Relaxed surfaces of GeSnCdHgAs4 (I-4)

Miller indices refer to the conventional cell with roughly a = 5.9 Å, c = 12.2 Å. A slab's termination, or an adsorbate's site, needn't be the most stable one. Unless it was free, the lattice is the bulk crystal's, which may come from another functional.

A (001) slab (24 As, 6 Cd, 6 Ge, 6 Hg and 6 Sn atoms), relaxed in r2SCAN+rVV10 with the first 28 atoms held:
48
Lattice="8.3222 0 0 0 8.3222 0 0 0 32.7413" pbc="T T F"
As 6.123 0.003 11.734
As 1.962 4.164 11.734
As 6.361 4.158 11.734
As 2.199 8.319 11.734
Hg 2.081 2.081 13.31
Cd 6.242 2.081 13.31
Cd 2.081 6.242 13.31
Hg 6.242 6.242 13.31
As 8.319 1.962 14.886
As 4.164 2.199 14.886
As 4.158 6.123 14.886
As 0.003 6.361 14.886
Ge 0 0 16.371
Sn 4.161 0 16.371
Sn 0 4.161 16.371
Ge 4.161 4.161 16.371
As 1.962 0.003 17.855
As 2.199 4.158 17.855
As 6.123 4.164 17.855
As 6.361 8.319 17.855
Cd 2.081 2.081 19.431
Hg 6.242 2.081 19.431
Hg 2.081 6.242 19.431
Cd 6.242 6.242 19.431
As 4.158 1.962 21.007
As 0.003 2.199 21.007
As 8.319 6.123 21.007
As 4.164 6.361 21.007
Hg 6.242 2.081 8.317
Cd 6.242 6.242 8.3
As 3.772 1.949 8.681
As 0.389 2.212 8.681
As 0.387 6.112 8.683
As 3.774 6.371 8.683
Ge 0.036 4.169 10.229
Sn 4.111 4.166 10.229
Sn 0.05 8.318 10.229
Ge 4.125 8.315 10.229
Sn 4.187 4.249 22.527
Ge 0.054 4.262 22.528
Ge 4.108 8.221 22.528
Sn 8.297 8.234 22.527
As 6.413 4.549 24.057
As 2.02 4.991 24.055
As 2.141 7.492 24.055
As 6.071 7.934 24.057
Cd 6.242 2.081 24.44
Hg 6.242 6.242 27.118

A (121) slab (16 As, 4 Cd, 4 Ge, 4 Hg and 4 Sn atoms), relaxed in r2SCAN+rVV10 with the first 12 atoms held:
32
Lattice="7.401 0 0 -0.3824 11.1305 0 0 0 24.4497" pbc="T T F"
As 4.67 5.479 10.536
Ge 2.34 4.747 10.827
As 3.454 9.538 11.268
Hg 0.979 8.717 11.471
As 2.464 2.467 11.743
Sn 0 1.556 12.114
As 1.11 6.252 12.336
Cd 6.04 5.525 12.757
As 7.009 10.226 13.109
Ge 4.679 9.495 13.4
As 6.175 3.154 13.841
Hg 3.7 2.333 14.044
As 3.192 8.93 7.331
As 2.17 11.089 7.904
Cd 1.558 7.051 8.038
As 1.594 4.518 8.52
Ge 0.062 10.741 8.939
As 6.988 8.437 9.131
Hg 6.574 4.35 9.229
Sn 4.454 7.986 9.508
As 6.393 1.47 9.655
Cd 3.832 0.805 10.124
As 4.662 7.18 14.276
Sn 2.198 6.263 14.752
As 3.538 10.983 14.947
Cd 1.071 10.089 15.421
Ge 0.461 2.726 15.533
As 2.473 3.896 15.929
Hg 6.419 7.454 16.046
As 1.375 7.76 16.74
Sn 5.366 10.396 16.841
As 0.355 0.951 17.062

A (114) slab (20 As, 5 Cd, 5 Ge, 5 Hg and 5 Sn atoms), relaxed in r2SCAN+rVV10 with the first 12 atoms held:
40
Lattice="8.3222 0 0 4.1611 10.3305 0 0 0 26.7065" pbc="T T F"
Cd 2.081 0.411 12.121
Hg 6.242 0.411 12.121
As 2.199 3.018 12.16
As 6.123 3.023 12.156
As 8.326 6.551 13.246
Ge 4.161 3.9 13.353
Sn 8.322 3.9 13.353
As 4.158 6.36 13.387
Hg 6.242 7.389 14.586
Cd 10.403 7.389 14.586
As 6.123 10.002 14.621
As 10.522 9.996 14.625
As 6.046 9.884 7.018
As 10.459 8.817 7.762
As 4.237 2.601 8.014
Hg 6.251 7.619 7.967
As 8.152 2.368 8.116
Sn 4.158 0.053 8.487
Ge 12.392 10.321 8.553
As 10.314 6.807 9.262
Hg 2.041 2.882 9.401
Cd 6.199 3.311 9.554
As 6.415 6.045 9.892
Sn 4.157 7.176 10.881
Ge 8.385 7.257 10.885
As 4.197 9.778 10.917
As 8.28 9.662 11.017
As 4.169 3.178 15.741
Sn 4.188 0.52 15.828
As 8.274 2.983 15.847
Ge 8.292 0.495 15.88
Hg 2.011 4.293 16.637
Cd 6.266 4.346 16.714
As 10.368 6.771 17.209
As 6.18 6.857 17.245
Ge 8.301 7.677 18.038
As 7.902 0.114 18.246
As 8.689 10.045 18.373
Cd 2.055 0.129 18.56
Sn 4.042 7.765 18.822

A (211) slab (16 As, 4 Cd, 4 Ge, 4 Hg and 4 Sn atoms), relaxed in r2SCAN+rVV10 with the first 12 atoms held:
32
Lattice="7.401 0 0 0.3824 11.1305 0 0 0 24.2292" pbc="T T F"
Hg 1.361 2.414 10.406
As 6.287 3.146 10.829
Sn 0.382 9.575 11.049
As 5.319 10.489 11.414
Cd 6.422 5.605 11.693
As 3.951 6.421 11.893
Ge 5.061 1.636 12.336
As 2.731 2.365 12.633
Hg 4.083 8.797 12.979
As 1.608 9.529 13.402
Sn 2.722 4.828 13.622
As 0.258 5.742 13.987
As 4.852 0.815 7.307
Ge 7.041 10.429 7.771
As 3.647 7.775 7.89
Hg 6.051 7.449 8.43
As 2.436 4.19 8.582
Sn 4.591 2.832 8.868
Cd 3.959 10.164 9.054
As 1.097 0.039 9.274
Ge 2.844 6.358 9.695
As 0.502 7.088 10.095
Cd 1.27 0.871 14.348
As 6.126 1.695 14.555
Ge 0.529 8.074 14.946
Hg 5.874 4.441 15.283
As 5.541 8.405 15.279
Sn 4.958 10.886 15.526
As 3.488 4.548 16.111
Cd 3.518 7.099 16.432
As 2.651 11.092 16.687
As 1.704 8.847 17.031

A (114) slab (20 As, 5 Cd, 5 Ge, 5 Hg and 5 Sn atoms), relaxed in r2SCAN+rVV10 with the first 16 atoms held:
40
Lattice="8.3222 0 0 4.1611 10.3305 0 0 0 25.5074" pbc="T T F"
As 8.326 6.277 10.781
Ge 4.161 3.626 10.888
Sn 8.322 3.626 10.888
As 4.158 6.086 10.921
Hg 6.242 7.115 12.121
Cd 10.403 7.115 12.121
As 6.123 9.728 12.156
As 10.522 9.722 12.16
As 4.164 2.925 13.246
Sn 4.161 0.274 13.353
Ge 8.322 0.274 13.353
As 8.319 2.734 13.387
Hg 2.081 3.763 14.586
Cd 6.242 3.763 14.586
As 6.361 6.37 14.625
As 10.284 6.376 14.621
As 6.364 6.484 6.916
As 10.267 6.514 6.941
Hg 2.083 4.283 7.994
Cd 6.224 4.251 7.997
As 4.17 9.698 8.054
As 8.301 9.497 8.188
Ge 8.291 7.127 8.391
Sn 4.181 7.151 8.38
Hg 10.421 10.023 9.542
Cd 6.212 10.146 9.561
As 2.203 2.543 9.795
As 6.116 2.513 9.817
As 4.036 9.928 15.748
Sn 4.095 7.276 15.788
Ge 8.412 7.163 15.894
As 8.419 9.657 15.858
Cd 2.124 0.44 16.612
Hg 6.129 0.923 16.704
As 1.81 2.917 17.242
As 6.017 3.398 17.281
Ge 3.755 4.172 17.59
As 3.274 6.465 18.267
As 9.152 6.717 18.261
Sn 8.31 4.147 18.824

A (103) slab (32 As, 8 Cd, 8 Ge, 8 Hg and 8 Sn atoms), relaxed in r2SCAN+rVV10 with the first 22 atoms held:
64
Lattice="11.1371 0 0 3.1094 11.3512 0 0 0 27.7925" pbc="T T F"
As 4.089 3.371 11.812
As 5.644 9.047 11.812
Hg 5.823 1.456 12.22
Hg 7.377 7.131 12.22
As 8.201 2.419 12.723
As 9.756 8.095 12.723
Sn 9.836 0.356 13.058
Sn 11.391 6.032 13.058
As 1.16 1.292 13.39
As 2.715 6.968 13.39
Cd 4.268 4.932 13.896
Cd 5.823 10.608 13.896
As 5.176 0.018 14.306
As 6.731 5.694 14.306
Ge 8.282 3.833 14.735
Ge 9.836 9.509 14.735
As 10.562 4.649 15.165
As 12.117 10.325 15.165
Hg 1.159 2.733 15.573
Hg 2.713 8.409 15.573
As 3.537 3.697 16.076
As 5.092 9.372 16.076
As 5.566 3.65 7.459
As 9.391 2.388 7.865
As 5.439 8.163 8.025
As 9.648 8.031 8.13
Cd 3.851 1.975 8.313
Ge 7.158 2.155 8.589
Ge 7.533 7.166 8.785
As 3.582 7.018 9.145
Hg 10.965 6.171 9.191
Hg 10.098 0.401 9.255
As 1.74 0.984 9.329
As 5.946 0.413 9.725
Sn 6.517 10.179 9.655
Sn 4.923 4.807 9.761
As 7.404 5.379 10.312
Cd 9.194 3.356 10.43
Cd 10.232 9.473 10.435
As 11.544 4.416 10.948
As 12.852 9.964 11.012
Ge 1.912 2.406 11.313
Ge 3.446 8.193 11.365
Sn 6.605 7.312 16.379
Sn 5.096 1.558 16.456
As 7.611 2.437 16.709
As 9.062 8.324 16.737
Cd 10.336 6.151 17.348
Cd 9.448 0.508 17.375
As 12.965 6.746 17.383
As 0.689 1.532 17.985
Ge 3.568 5.187 18.037
Ge 5.216 10.464 18.228
Hg 8.035 4.156 18.515
As 4.488 0.029 18.571
Hg 10.008 9.829 18.62
As 5.717 6.281 18.69
Sn 11.491 3.895 19.1
Sn 2.469 8.578 19.052
Cd 3.306 2.088 19.511
As 4.992 8.365 19.776
As 12.135 10.535 19.771
As 9.621 5.502 19.921
As 2.709 4.46 20.219

A (217) slab (32 As, 8 Cd, 8 Ge, 8 Hg and 8 Sn atoms), relaxed in r2SCAN+rVV10 with the first 26 atoms held:
64
Lattice="11.1371 0 0 -1.5547 13.0664 0 0 0 27.2871" pbc="T T F"
Cd -0.396 9.229 11.358
As 2.067 10.07 11.559
Sn 5.172 4.591 11.722
As 7.633 5.581 11.803
Hg 9.186 13.019 12.086
As 1.983 1.013 12.326
Ge 3.618 8.381 12.451
As 5.898 9.281 12.657
Cd 9.186 3.743 12.815
As 0.512 4.584 13.016
Sn 2.063 12.172 13.179
As 6.078 0.095 13.26
Hg 7.631 7.534 13.543
As 10.01 8.594 13.782
Ge 2.063 2.896 13.907
As 4.343 3.795 14.114
Cd 6.077 11.324 14.271
As 8.539 12.165 14.472
Sn 0.508 6.686 14.635
As 2.969 7.676 14.716
Hg 6.077 2.048 14.999
As 8.456 3.108 15.239
Ge -1.047 10.477 15.364
As 1.234 11.376 15.57
Cd 4.522 5.839 15.728
As 6.985 6.68 15.929
As 8.719 0.078 7.79
As 0.193 12.783 7.875
As 7.161 4.001 8.392
As 0.498 3.524 8.484
Ge 9.191 12.205 8.72
Sn 9.309 2.507 8.98
As 5.676 7.597 9.064
As 5.281 12.247 9.153
As 9.994 7.37 9.394
Hg 1.549 11.319 9.392
Ge 7.787 6.262 9.571
Cd 1.809 1.718 9.772
As 5.461 2.765 9.784
Sn 6.355 9.986 10.227
Hg 0.112 5.325 10.368
As 3.861 6.695 10.544
As 8.844 10.806 10.548
Ge 6.71 0.896 11.008
As 8.933 1.651 11.394
Sn 10.017 1.146 16.13
As 1.394 2.016 16.084
Hg 3.305 9.89 16.127
Ge 8.543 5.034 16.742
As 5.579 10.729 16.812
As -0.203 5.658 17.014
Cd 3.171 0.382 17.154
Hg 2.057 4.021 17.442
As 5.596 1.169 17.518
As 9.335 10.202 17.679
Cd -0.705 7.988 17.762
Sn 6.998 8.658 17.938
Sn 5.582 3.625 18.37
As 3.835 5.467 18.408
As 9.503 0.187 18.54
Ge 5.513 12.452 18.68
Hg -0.266 12.569 18.966
Cd 8.841 2.516 19.141
As 7.813 4.807 19.104

A (217) slab (48 As, 12 Cd, 12 Ge, 12 Hg and 12 Sn atoms), relaxed in r2SCAN+rVV10 with the first 26 atoms held:
96
Lattice="11.1371 0 0 -1.5547 13.0664 0 0 0 33.113" pbc="T T F"
Cd 6.077 11.324 14.271
As 8.539 12.165 14.472
Sn 0.508 6.686 14.635
As 2.969 7.676 14.716
Hg 6.077 2.048 14.999
As 8.456 3.108 15.239
Ge -1.047 10.477 15.364
As 1.234 11.376 15.57
Cd 4.522 5.839 15.728
As 6.985 6.68 15.929
Sn 10.091 1.201 16.092
As 1.414 2.191 16.173
Hg 2.967 9.629 16.456
As 5.346 10.689 16.695
Ge 8.536 4.991 16.82
As -0.321 5.89 17.027
Cd 2.967 0.353 17.184
As 5.43 1.194 17.385
Sn 6.981 8.782 17.548
As 9.442 9.772 17.629
Hg 1.413 4.144 17.912
As 3.791 5.204 18.152
Ge 5.426 12.572 18.277
As 9.261 0.405 18.483
Cd -0.142 7.934 18.641
As 2.321 8.775 18.842
As 0.195 12.596 7.905
As 7.159 12.961 7.933
As 0.424 3.024 8.034
As 7.139 3.908 8.571
Hg -0.174 5.277 8.9
Ge 9.225 12.071 8.881
Sn 9.265 2.306 9.071
As 9.658 7.376 9.145
As 5.751 7.52 9.218
As 5.325 12.122 9.339
Hg 1.545 11.174 9.462
Cd 1.888 1.653 9.673
Ge 7.702 6.075 9.874
As 5.469 2.685 9.961
Sn 6.455 9.893 10.425
As 3.895 6.602 10.589
As 9.007 10.556 10.652
Ge 6.79 0.839 11.129
Cd -0.316 8.526 11.195
As 9.021 1.631 11.571
As 2.012 9.9 11.601
Sn 5.161 4.56 11.87
Hg 9.262 12.839 12.037
As 2.019 1.05 12.219
As 7.579 5.433 12.171
Ge 3.701 8.251 12.451
As 0.795 4.811 12.726
As 5.842 9.236 12.846
Cd 9.527 3.84 12.929
Sn 1.985 12.124 13.147
As 5.983 0.044 13.288
Hg 7.728 7.586 13.58
As 10.084 8.61 13.749
Ge 1.953 2.958 13.877
As 4.251 3.734 14.178
Sn 5.457 3.313 18.995
As 7.933 4.23 19.106
Hg 9.395 11.706 19.386
As 0.664 12.8 19.626
Ge 3.92 7.111 19.682
As 6.14 8.11 19.984
Cd 9.396 2.338 20.264
As 0.722 3.257 20.256
Sn 2.333 10.889 20.427
As 4.827 11.767 20.563
Hg 7.762 6.237 20.766
As 10.202 7.266 21.055
Ge 2.306 1.64 21.219
As 4.628 2.485 21.361
As 3.201 6.217 21.845
As 8.826 11.024 21.814
Sn 0.681 5.325 21.903
Cd 6.4 10.023 21.853
Hg 6.615 0.878 21.954
Ge -0.799 9.249 22.519
As 8.831 1.806 22.763
As 1.608 9.833 22.78
Cd 4.978 4.566 22.914
As 7.397 5.361 23.329
Hg 3.855 8.151 23.307
As 1.638 1.351 23.548
Cd 1.133 12.171 23.537
Sn 8.869 12.931 23.859
As 0.183 4.384 24.325
Sn 7.399 7.77 24.269
As 5.592 9.558 24.415
Ge 8.868 3.628 24.53
Hg 3.117 3.841 24.829
Cd -0.453 6.723 24.917
As 9.635 9.006 24.895

A (102) slab (20 As, 5 Cd, 5 Ge, 5 Hg and 5 Sn atoms), relaxed in r2SCAN+rVV10 with the first 8 atoms held:
40
Lattice="5.8847 0 0 0 16.9811 0 0 0 23.0488" pbc="T T F"
As 1.389 0.11 11.432
Cd 2.942 2.206 11.526
As 1.558 4.418 11.499
Ge 2.942 6.451 11.526
Hg 2.942 10.697 11.526
Sn 2.942 14.942 11.526
As 1.553 8.481 11.557
As 1.385 12.796 11.617
As 1.461 4.188 6.785
As 1.517 12.502 6.974
As 1.258 8.713 7.151
As 1.051 0.09 7.259
Cd 2.501 6.434 7.625
Hg 2.381 14.85 7.661
Sn 2.593 2.147 7.822
Ge 2.567 10.613 7.887
Hg 0.282 4.327 9.151
Cd 0.145 12.833 9.251
As 4.438 14.948 9.333
Sn 5.842 8.451 9.443
As 4.435 10.699 9.37
Ge 5.814 16.971 9.442
As 4.599 2.136 9.479
As 4.344 6.289 9.47
Sn 5.8 4.421 13.589
As 4.303 6.583 13.595
As 4.619 10.8 13.561
Ge 5.857 12.923 13.629
As 4.425 2.148 13.693
As 4.476 14.945 13.706
Hg 0.246 0.042 13.837
Cd 0.183 8.568 13.856
Ge 2.557 2.264 15.177
Sn 2.609 10.779 15.201
Hg 2.395 6.447 15.421
Cd 2.485 15.032 15.402
As 1.086 12.828 15.808
As 1.224 4.163 15.891
As 1.524 0.377 16.13
As 1.463 8.735 16.196
